Relaxed structures from a DFT study of Ni on Ti's site in TiC (Fm-3m)

They can include metastable forms and reference structures, such as a clean host or a free molecule. Learned potentials proposed many of the starting structures, and made any amorphous part.

A periodic cell (C64NiTi63), relaxed in PBEsol:
128
Lattice="0 8.5862 8.5862 8.5862 0 8.5862 8.5862 8.5862 0" pbc="T T T"
Ti 2.134 0.001 2.136
C 2.138 2.141 2.14
Ti 4.29 2.147 2.145
C 4.291 4.295 2.146
Ti 6.438 4.296 2.146
C 6.444 6.448 2.14
Ti 8.584 6.451 2.136
C 8.584 8.588 2.117
Ti 4.291 0.002 4.293
Ti 2.144 2.147 4.291
C 4.291 2.148 4.293
Ti 6.438 2.147 4.294
C 2.144 4.295 4.293
Ti 4.291 4.295 4.293
C 6.438 4.295 4.293
Ti 8.584 4.295 4.293
C 4.291 6.441 4.293
Ti 6.438 6.442 4.291
C 8.584 6.441 4.291
Ti 10.73 6.442 4.291
C 6.438 8.588 4.291
Ti 8.584 8.588 4.279
C 10.73 8.588 4.29
C 8.584 10.734 4.29
Ti 6.447 0.002 6.449
Ti 4.292 2.148 6.44
C 6.444 2.142 6.446
Ti 8.584 2.138 6.449
Ti 2.144 4.296 6.44
C 4.291 4.295 6.439
Ti 6.438 4.293 6.44
C 8.584 4.292 6.44
Ti 10.73 4.293 6.44
C 2.138 6.448 6.446
Ti 4.29 6.442 6.44
C 6.437 6.44 6.438
Ti 8.584 6.439 6.437
C 10.731 6.44 6.438
Ti 12.878 6.442 6.44
C 4.289 8.588 6.439
Ti 6.436 8.588 6.437
C 8.584 8.588 6.431
Ti 10.733 8.588 6.437
C 12.879 8.588 6.439
C 6.437 10.735 6.438
Ti 8.584 10.736 6.437
C 10.731 10.735 6.438
C 8.584 12.883 6.44
Ni 8.584 0.002 8.586
Ti 6.447 2.138 8.586
C 8.584 2.119 8.586
Ti 10.721 2.138 8.586
Ti 4.291 4.295 8.586
C 6.438 4.293 8.586
Ti 8.584 4.281 8.586
C 10.73 4.293 8.586
Ti 12.877 4.295 8.586
C 4.289 6.442 8.586
Ti 6.435 6.439 8.586
C 8.584 6.433 8.586
Ti 10.733 6.439 8.586
C 12.879 6.442 8.586
Ti 2.134 6.451 8.586
Ti 15.033 6.451 8.586
C 2.116 8.588 8.586
Ti 4.277 8.588 8.586
C 6.429 8.588 8.586
Ti 8.584 8.588 8.586
C 10.739 8.588 8.586
Ti 12.89 8.588 8.586
C 15.052 8.588 8.586
C 4.289 10.734 8.586
Ti 6.435 10.736 8.586
C 8.584 10.743 8.586
Ti 10.733 10.736 8.586
C 12.879 10.734 8.586
C 6.438 12.883 8.586
Ti 8.584 12.894 8.586
C 10.73 12.883 8.586
C 8.584 15.056 8.586
Ti 8.584 2.138 10.722
Ti 6.438 4.293 10.732
C 8.584 4.293 10.732
Ti 10.73 4.293 10.732
Ti 4.29 6.442 10.732
C 6.437 6.44 10.733
Ti 8.584 6.439 10.734
C 10.731 6.44 10.733
Ti 12.878 6.442 10.732
C 4.289 8.588 10.732
Ti 6.435 8.588 10.734
C 8.584 8.588 10.741
Ti 10.733 8.588 10.734
C 12.879 8.588 10.732
Ti 15.034 8.588 10.722
C 6.437 10.735 10.733
Ti 8.584 10.736 10.734
C 10.731 10.735 10.733
Ti 12.878 10.734 10.732
C 15.03 10.728 10.726
C 8.584 12.883 10.732
Ti 10.73 12.882 10.732
C 12.877 12.881 10.732
C 10.724 15.034 10.726
Ti 8.584 4.295 12.879
Ti 6.438 6.442 12.88
C 8.584 6.442 12.881
Ti 10.73 6.442 12.88
C 6.438 8.588 12.881
Ti 8.584 8.588 12.892
C 10.73 8.588 12.881
Ti 12.877 8.588 12.879
C 8.584 10.734 12.881
Ti 10.73 10.734 12.88
C 12.877 10.734 12.879
Ti 15.024 10.734 12.877
C 10.73 12.881 12.879
Ti 12.877 12.881 12.879
C 15.024 12.881 12.879
C 12.877 15.028 12.879
Ti 8.584 6.451 15.035
Ti 10.721 8.588 15.035
C 10.724 10.728 15.032
Ti 12.876 10.734 15.026
C 12.877 12.881 15.026
Ti 15.024 12.882 15.026
C 15.03 15.034 15.032
C 8.584 8.588 15.054
